Relaxed structures: amorphous Hf53Si40Zr7 oxide

A learned potential made each cell by melting and quenching, and DFT then relaxed it at 0 K.

A cell of the glass, with its volume free (Hf18O68Si14Zr2), relaxed in r2SCAN+rVV10:
102
Lattice="10.6796 0 0 0 10.6796 0 0 0 10.6796" pbc="T T T"
O 4.581 4.871 0.032
O 7.242 5.201 0.112
O 5.774 2.456 0.295
Hf 0.342 8.947 0.268
O 2.251 9.786 0.331
Si 10.582 5.634 0.434
O 8.237 0.909 0.714
Hf 4.018 8.727 0.761
Hf 2.088 1.126 0.943
O 10.382 7.123 0.924
O 0.142 0.33 1.004
O 5.795 7.356 1.049
O 5.918 9.814 1.041
O 3.046 7.026 1.104
O 2.198 3.97 1.317
O 9.151 9.095 1.578
Si 7.173 5.296 1.785
O 3.796 0.725 1.903
O 10.403 4.92 1.863
Hf 3.69 5.369 1.917
O 7.789 3.866 2.1
Hf 7.257 8.599 2.066
O 8.126 6.538 2.256
Zr 9.214 0.342 2.566
O 5.759 5.262 2.604
O 9.799 2.457 2.693
O 0.883 8.358 2.73
O 1.52 1.706 2.818
O 3.552 9.062 2.789
Hf 0.983 3.71 3.087
Hf 10.157 6.852 3.07
Si 8.595 3.286 3.343
O 7.624 10.134 3.4
Si 3.774 0.218 3.454
O 2.818 4.364 3.614
O 3.81 6.582 3.569
Si 2.169 8.755 3.644
O 6.671 7.965 3.878
O 2.203 10.397 4.035
O 10.397 0.24 4.134
O 7.658 2.214 4.114
O 0.741 5.682 4.101
O 5.076 10.408 4.246
O 3.587 1.645 4.343
O 9.116 4.464 4.332
Si 1.084 1.056 4.464
Hf 5.618 6.385 4.455
O 9.337 7.595 4.734
O 0.763 2.691 4.914
Hf 2.595 5.887 5.031
O 2.184 7.894 4.983
Hf 6.391 9.488 5.268
Si 7.115 2.043 5.641
O 5.578 2.733 5.716
O 4.461 5.227 5.699
O 7.028 5.642 5.746
O 4.937 7.901 5.661
Si 4.047 2.065 5.816
O 7.16 0.531 6.053
O 1.395 0.771 6.114
Hf 8.87 4.909 6.28
Si 9.501 8.062 6.279
O 3.048 3.147 6.436
O 0.004 9.077 6.533
O 7.814 3.179 6.581
O 8.086 8.765 6.794
O 4.299 0.859 6.874
O 0.005 4.38 6.987
Hf 5.796 4.498 7.047
Hf 1.18 2.68 7.093
O 2.399 6.485 7.142
O 9.762 6.673 7.123
Hf 4.033 7.856 7.465
O 5.756 9.238 7.453
O 2.876 9.546 7.827
Hf 0.838 10.323 7.769
O 5.121 6.181 7.994
O 10.447 1.483 8.053
Si 3.627 0.315 8.244
Si 7.21 9.205 8.186
O 7.562 5.072 8.272
Hf 0.842 6.004 8.281
O 2.232 1.122 8.542
O 5.184 3.401 8.592
O 1.788 3.986 8.648
O 7.527 10.606 8.948
O 7.311 7.975 9.248
O 0.791 7.748 9.278
O 10.293 10.07 9.422
O 4.61 0.241 9.515
O 4.379 8.006 9.536
Si 8.218 4.469 9.621
O 8.5 2.924 9.679
O 9.633 5.284 9.83
Zr 5.913 6.654 9.799
Hf 9.748 1.327 10.015
Si 4.734 3.333 10.136
O 3.223 2.665 10.335
Si 1.855 3.72 10.293
O 1.307 5.384 10.354
Hf 6.406 0.637 10.513
O 0.698 2.544 10.592

A cell of the glass, with its volume free (Hf18O68Si13Zr3), relaxed in r2SCAN+rVV10:
102
Lattice="10.7499 0 0 0 10.7499 0 0 0 10.7499" pbc="T T T"
O 9.721 2.659 0.044
Hf 5.616 2.421 0.146
O 3.017 5.373 0.138
O 0.526 9.404 0.127
O 6.687 0.321 0.32
O 1.578 3.153 0.475
O 5.709 4.461 0.644
O 8.48 5.385 0.672
O 5.81 8.904 0.75
Si 4.415 8.101 0.941
O 7.474 2.502 1.009
O 4.962 6.587 1.01
O 9.105 10.664 1.003
O 4.332 1.695 1.397
Si 10.634 10.172 1.391
Hf 2.368 1.656 1.513
O 7.915 7.723 1.613
Hf 1.916 4.932 1.694
Hf 9.901 6.847 1.717
Hf 9.047 3.554 1.8
O 10.678 4.894 1.833
Hf 6.787 5.915 1.783
O 1.289 7.041 1.872
Hf 7.318 9.644 1.915
O 0.834 0.498 2.069
O 3.536 8.431 2.214
O 10.326 8.976 2.526
O 2.857 3.451 2.792
O 7.648 4.465 2.986
Si 2.329 7.685 2.993
O 9.873 2.497 3.226
O 5.888 9.61 3.266
O 2.811 6.256 3.642
O 6.428 6.628 3.607
O 9.529 6.686 3.625
O 5.143 4.438 3.87
O 8.224 9.293 3.89
Si 3.942 3.417 4.046
O 1.892 8.837 4.018
Si 9.817 9.373 4.102
O 10.255 0.144 4.302
O 4.554 1.916 4.354
Si 10.49 1.726 4.488
O 1.334 1.944 4.724
Zr 6.386 8.313 4.688
Hf 6.9 4.955 4.885
O 3.071 3.932 5.366
O 10.434 8.589 5.388
O 9.048 4.633 5.468
Hf 9.851 6.546 5.568
Hf 3.393 6.052 5.702
O 4.866 7.453 5.686
O 3.414 0.163 5.818
Si 4.75 1.1 5.765
O 0.999 5.942 5.849
Hf 1.872 9.599 5.849
O 9.779 2.218 5.872
O 7.577 6.611 5.879
O 6.182 0.419 6.113
O 7.245 3.204 6.285
Zr 2.19 2.338 6.511
Si 8.89 3.394 6.528
O 5.356 5.12 6.468
O 2.572 7.963 6.548
O 7.099 8.831 6.573
O 8.84 10.748 6.737
O 0.719 0.266 6.79
O 4.406 2.23 6.914
Si 7.309 10.349 7.025
O 1.13 3.677 7.485
O 9.878 6.46 7.65
Hf 6.36 6.956 7.64
O 2.998 5.872 7.699
Si 10.158 10.719 7.692
Hf 5.826 3.587 7.83
Hf 1.005 5.688 7.901
O 9.297 3.648 8.074
O 5.178 8.66 8.164
O 2.639 9.877 8.315
O 7.064 5.066 8.411
O 10.268 9.275 8.441
Hf 3.33 7.837 8.503
O 2.109 1.75 8.55
O 7.218 10.541 8.641
O 10.003 1.091 8.877
O 7.661 7.392 9.02
O 1.359 7.493 9.084
Si 2.857 0.455 9.215
O 6.859 2.349 9.163
O 4.881 6.389 9.224
Zr 8.808 5.732 9.271
O 4.487 0.74 9.42
Hf 0.419 2.925 9.4
O 4.573 3.768 9.465
O 0.169 4.905 9.603
Si 0.129 8.402 9.666
Hf 5.608 9.879 9.705
Hf 8.306 1.302 10.19
Si 4.573 5.248 10.384
O 9.909 7.336 10.395
O 3.716 8.663 10.358
O 2.285 0.499 10.7

A cell of the glass, with its volume free (Hf18O68Si14Zr2), relaxed in r2SCAN+rVV10:
102
Lattice="11.1757 0 0 0 11.1757 0 0 0 11.1757" pbc="T T T"
O 10.46 2.076 0.016
O 7.797 11.049 0.018
Si 0.726 6.208 0.339
O 10.333 10.646 0.371
O 7.061 5.023 0.519
O 0.587 7.857 0.495
Hf 0.965 1.016 0.647
O 2.224 5.808 0.772
O 5.195 1.499 0.874
O 2.292 2.312 0.946
Hf 6.386 7.014 0.999
O 1.646 10.282 1.048
Hf 5.895 10.908 1.069
O 8.011 2.576 1.17
O 10.899 5.354 1.252
Hf 8.954 0.839 1.389
Hf 4.13 2.97 1.495
O 8.188 7.488 1.592
O 4.54 6.637 1.656
O 5.891 8.836 1.719
Si 7.334 3.9 1.815
Hf 0.101 9.296 1.913
Si 3.099 6.052 2.081
O 10.924 1.092 2.401
O 5.867 3.707 2.427
O 7.382 0.052 2.561
O 9.384 9.701 2.551
O 4.505 10.69 2.641
O 8.397 4.695 2.722
Si 8.914 8.178 2.832
O 3.201 4.676 2.919
O 2.513 7.405 2.913
O 10.404 7.428 2.919
Hf 4.294 8.643 2.962
Hf 10.242 5.237 3.086
O 3.548 2.065 3.471
O 8.787 1.727 3.587
Si 10.429 1.8 3.805
O 10.827 3.368 3.891
O 0.726 9.432 3.864
O 5.252 7.296 4.04
Si 7.601 0.622 4.082
O 8.191 7.888 4.251
O 0.67 5.75 4.419
Hf 4.29 0.444 4.452
O 6.123 1.037 4.53
Hf 1.326 7.586 4.67
O 3.74 9.542 4.711
Hf 3.424 3.663 4.783
O 10.797 0.788 4.995
O 9.401 5.599 5.063
O 8.314 11.063 5.3
O 4.741 5.007 5.417
Si 4.689 6.601 5.382
Si 8.994 7.11 5.43
O 3.109 7.091 5.647
O 10.41 7.949 5.811
O 4.062 2.1 5.945
O 1.829 3.785 5.858
Hf 0.116 10.186 5.873
Zr 11.12 4.345 5.992
O 1.551 8.883 6.274
O 10.179 2.766 6.561
O 5.364 7.451 6.591
O 4.173 10.944 6.638
Hf 9.178 1.025 6.808
O 8.172 7.251 6.823
Hf 3.571 8.968 6.848
O 7.615 2.205 6.971
O 0.883 0.342 7.196
O 9.825 10.097 7.247
Si 4.139 1.253 7.322
O 10.876 5.723 7.548
Hf 9.834 8.017 7.994
Hf 6.607 7.45 8.241
O 2.934 1.535 8.303
O 5.368 1.604 8.251
Si 6.963 1.629 8.335
O 7.639 0.15 8.38
Si 1.418 1.112 8.496
O 4.943 8.733 8.479
O 2.502 9.383 8.49
O 6.285 5.601 8.723
O 9.777 1.17 8.902
O 8.155 8.777 8.927
O 0.726 2.525 8.956
Si 10.398 5.424 9.095
O 9.284 6.554 9.319
O 9.791 3.953 9.385
O 10.865 9.038 9.37
Si 10.416 2.49 9.624
O 7.229 2.593 9.596
Zr 9.055 10.457 9.677
O 1.329 0.23 9.897
O 0.548 5.775 9.973
Hf 6.194 4.185 10.067
Si 4.664 8.81 10.091
Hf 1.567 9.336 10.188
O 5.937 7.711 10.384
O 5.027 10.27 10.596
O 3.279 8.322 10.744
O 4.522 4.01 10.987

A cell of the glass, with its volume free (Hf18O66Si13Zr2), relaxed in r2SCAN+rVV10:
99
Lattice="10.7282 0 0 0 10.7282 0 0 0 10.7282" pbc="T T T"
O 5.38 2.792 0.037
Si 2.2 9.234 0.029
O 9.152 10.725 0.029
O 5.137 5.263 0.058
Hf 10.047 9.012 0.249
Hf 7.153 6.601 0.323
O 5.614 7.821 0.404
O 8.486 7.934 0.545
Hf 4.323 1.134 0.595
Si 8.639 3.804 0.649
O 1.905 5.81 0.694
O 1.029 10.091 0.765
Hf 3.906 6.626 1.007
O 9.803 4.83 1.087
O 0.793 2.06 1.2
O 5.244 10.217 1.238
O 2.906 8.473 1.276
Hf 5.818 4.011 1.606
O 7.674 3.233 1.805
O 2.949 0.427 2.058
O 10.585 7.688 2.074
O 7.032 5.81 2.196
Hf 0.399 5.671 2.325
Hf 1.007 0.582 2.422
O 4.863 2.306 2.395
O 4.153 4.987 2.406
O 10.06 10.083 2.6
Hf 4.11 9.498 2.775
O 4.357 7.423 2.859
O 1.16 4.008 3.109
Si 9.885 8.615 3.242
O 8.308 8.176 3.542
O 9.682 5.455 3.813
O 1.888 6.445 3.804
O 7.842 0.411 3.965
Si 4.876 2.046 4.004
O 9.127 2.758 4.138
Hf 4.057 5.908 4.206
O 4.412 0.545 4.286
O 0.951 1.305 4.329
Hf 7.759 6.201 4.266
O 2.607 9.321 4.275
O 5.437 9.072 4.356
O 6.381 2.53 4.47
Si 7.863 1.895 4.566
Hf 0.082 3.641 4.608
O 5.93 5.61 4.653
O 10.596 8.498 4.683
O 3.937 3.163 4.756
Zr 7.257 9.495 4.898
Hf 1.647 7.8 5.172
O 3.695 7.55 5.727
Si 1.444 1.176 5.877
Hf 4.158 9.734 5.9
O 7.428 7.723 5.954
O 1.714 2.817 6.065
O 0.249 4.954 6.104
O 3.19 5.144 6.118
O 8.152 1.717 6.222
Si 3.223 3.526 6.19
O 8.211 5.252 6.163
O 2.592 0.219 6.412
O 5.946 10.69 6.413
O 8.683 9.939 6.537
O 0.048 0.924 6.683
Si 9.234 0.685 6.878
Si 9.692 5.381 6.931
O 9.864 6.995 7.272
O 1.603 7.7 7.332
O 3.874 2.872 7.487
Zr 3.751 6.753 7.749
O 4.551 8.752 7.714
Hf 8.117 8.226 7.788
O 5.266 5.352 8.048
Hf 6.584 0.863 8.072
O 9.296 4.443 8.18
Hf 7.322 4.735 8.212
O 6.419 2.935 8.323
O 8.765 0.985 8.433
Si 0.372 7.618 8.442
O 6.937 9.566 8.769
O 7.39 6.726 8.875
O 9.852 8.698 8.865
O 2.855 5.113 9.013
Hf 4.488 3.74 9.188
O 0.406 6.179 9.212
O 5.264 0.604 9.446
O 0.451 1.301 9.477
O 3.68 7.509 9.674
Hf 5.062 9.183 9.698
Si 9.597 1.22 9.858
Si 1.501 5.253 9.919
O 1.157 8.376 9.859
O 0.833 3.811 9.975
O 3.267 10.215 10.08
O 2.922 2.343 10.252
Si 1.304 2.352 10.413
O 9.102 2.597 10.433
O 7.616 4.647 10.356

A cell of the glass, with its volume free (Hf17O66Si13Zr3), relaxed in r2SCAN+rVV10:
99
Lattice="10.8105 0 0 0 10.8105 0 0 0 10.8105" pbc="T T T"
O 5.796 2.999 0.046
O 5.811 0.569 0.072
O 9.693 1.577 0.395
Si 5.372 4.521 0.354
O 10.725 6.64 0.522
O 2.441 2.388 0.603
Hf 1.687 7.609 0.921
O 7.889 9.733 0.95
O 6.621 5.325 1.041
Si 5.91 1.829 1.224
O 2.463 0.028 1.308
O 4.076 4.617 1.299
O 7.479 1.417 1.574
Hf 10.712 4.78 1.601
O 1.835 5.484 1.578
O 8.773 3.837 1.794
O 3.497 7.347 1.837
O 5.779 8.681 1.959
O 4.609 1.515 2.168
Si 7.331 4.435 2.261
Hf 9.617 1.87 2.396
O 0.509 3.018 2.4
O 0.973 8.671 2.372
O 6.236 3.245 2.509
Hf 2.193 1.642 2.646
Si 4.404 8.305 2.782
O 9.927 5.887 2.985
Hf 7.457 9.562 2.979
O 0.523 0.663 3.183
Hf 3.454 5.395 3.189
O 9.124 8.47 3.248
O 8.941 0.167 3.322
O 2.965 3.429 3.369
O 7.388 5.247 3.667
O 3.699 9.425 3.655
O 4.861 7.065 3.84
Zr 10.782 9.558 3.78
Hf 4.781 2.513 3.937
O 6.618 10.775 4.327
O 9.252 2.588 4.416
Zr 8.926 6.71 4.36
O 3.388 1.114 4.464
O 4.882 4.5 4.534
O 2.31 6.39 4.457
O 7.14 7.973 4.55
Hf 8.067 1.076 5.122
O 6.394 2.469 5.127
O 10.72 7.506 5.065
O 0.402 4.846 5.202
Si 5.694 7.591 5.194
O 1.456 9.889 5.336
Si 1.025 6.339 5.415
Hf 6.709 4.412 5.551
Hf 3.448 10.199 5.555
O 9.523 10.63 5.769
O 8.579 5.204 5.917
O 4.956 8.821 5.862
Hf 9.977 3.695 6.165
O 5.897 6.303 6.197
Hf 0.406 0.172 6.741
O 8.178 2.609 6.753
O 2.283 1.004 6.964
O 1.32 6.492 7.002
O 10.706 2.077 7.297
O 4.686 1.48 7.529
O 6.353 4.08 7.682
O 3.681 9.755 7.828
O 10.674 4.497 7.981
Si 3.191 1.744 8.081
O 0.568 9.623 8.112
Si 7.378 2.861 8.17
Hf 5.283 5.964 8.192
O 3.764 7.169 8.202
Si 0.599 5.926 8.342
O 6.924 1.419 8.742
O 2.613 3.106 8.738
O 10.229 6.959 8.824
Hf 5.334 0.042 8.944
Si 3.498 8.568 8.954
O 9.526 0.354 9.053
O 8.503 3.292 9.263
O 6.393 6.974 9.25
O 7.102 9.783 9.29
Zr 10.357 2.586 9.356
O 1.757 5.791 9.483
Si 10.785 10.213 9.475
O 3.441 0.843 9.552
O 4.561 4.932 9.798
O 4.746 9.027 9.946
O 0.98 0.639 9.963
O 2.27 8.517 10.031
Si 9.807 7.487 10.298
Hf 7.969 0.508 10.528
Hf 2.536 4.278 10.501
O 10.406 9.036 10.512
O 0.437 3.861 10.591
Hf 6.633 8.413 10.669
Si 2.384 0.874 10.79
O 8.322 7.347 10.763

A cell of the glass, with its volume free (Hf18O68Si14Zr2), relaxed in r2SCAN+rVV10:
102
Lattice="10.9833 0 0 0 10.9833 0 0 0 10.9833" pbc="T T T"
O 4.76 6.81 0.074
Si 7.465 4.301 0.216
Si 0.827 5.846 0.15
O 7.738 9.799 0.466
Hf 0.98 8.799 0.616
O 8.751 3.484 0.7
Hf 4.097 5.146 0.82
O 10.907 1.427 0.87
Hf 9.326 10.905 0.892
Si 1.555 1.066 0.982
O 10.679 6.739 0.986
O 4.544 9.386 0.957
O 2.096 5.405 1.125
Hf 6.008 10.668 1.208
O 6.295 4.603 1.382
O 1.678 10.51 1.383
O 8.103 7.418 1.73
O 2.199 2.127 2.014
O 7.89 0.558 2.202
O 2.024 7.914 2.191
O 4.451 3.442 2.403
O 10.29 9.794 2.39
Hf 3.996 8.347 2.486
O 5.042 0.798 2.595
O 4.044 6.317 2.624
Zr 9.395 6.356 2.731
Si 5.977 3.947 2.903
O 6.929 2.727 3.098
Si 3.084 2.831 3.139
O 6.203 9.36 3.119
O 0.17 5.183 3.242
Hf 2.011 6.041 3.304
Si 7.888 1.518 3.509
O 8.618 4.784 3.584
O 9.394 1.989 3.816
O 2.464 4.149 3.753
O 10.318 7.619 3.938
Si 10.146 9.21 3.882
O 3.763 9.47 4.085
O 5.869 4.841 4.202
Hf 10.158 3.762 4.301
Si 7.133 8.779 4.328
Hf 5.068 10.898 4.286
O 3.113 1.799 4.444
O 7.237 7.207 4.444
O 8.603 9.543 4.447
O 7.135 0.783 4.765
O 0.265 9.787 4.915
O 2.612 6.594 5.094
O 0.721 2.813 5.589
O 6.343 9.489 5.632
Si 2.1 2.02 5.754
Hf 6.404 5.884 5.787
O 9.505 4.039 6.098
O 4.655 0.425 6.206
O 9.941 0.556 6.268
O 4.912 7.385 6.29
Si 0.282 10.597 6.287
O 1.636 0.563 6.359
Si 3.524 6.417 6.406
O 4.42 5.023 6.531
Hf 7.904 10.781 6.516
O 8.227 6.558 6.856
O 3.092 2.47 6.996
O 2.803 9.045 7.021
Hf 9.901 2.473 7.204
O 6.835 4.451 7.179
O 10.917 7.423 7.158
O 8.807 9.136 7.19
Hf 4.705 9.352 7.231
Si 4.239 1.367 7.44
O 8.109 1.623 7.459
Si 9.348 7.648 7.458
O 2.681 6.46 7.768
O 0.429 9.942 7.756
O 6.506 10.676 8.029
O 5.377 2.278 8.099
Hf 1.527 8.046 8.227
O 3.669 0.242 8.438
Hf 5.032 4.29 8.359
Hf 8.06 5.311 8.563
O 0.179 1.802 8.699
O 9.324 3.731 8.768
O 5.917 6.079 8.799
Hf 1.702 0.29 8.857
O 4.505 8.388 8.912
O 9.215 7.089 9.013
Zr 6.982 1.327 9.251
Si 5.465 7.394 9.719
O 6.81 3.651 9.813
O 1.74 9.522 9.826
O 6.839 8.153 9.89
O 4.003 4.302 10.037
O 1.34 7.083 10.182
O 8.795 1.176 10.262
Hf 10.221 2.795 10.388
O 2.1 1.335 10.484
O 0.287 4.47 10.545
O 7.964 5.735 10.628
O 5.814 0.957 10.738
O 10.145 9.29 10.844
Hf 8.506 7.922 10.864
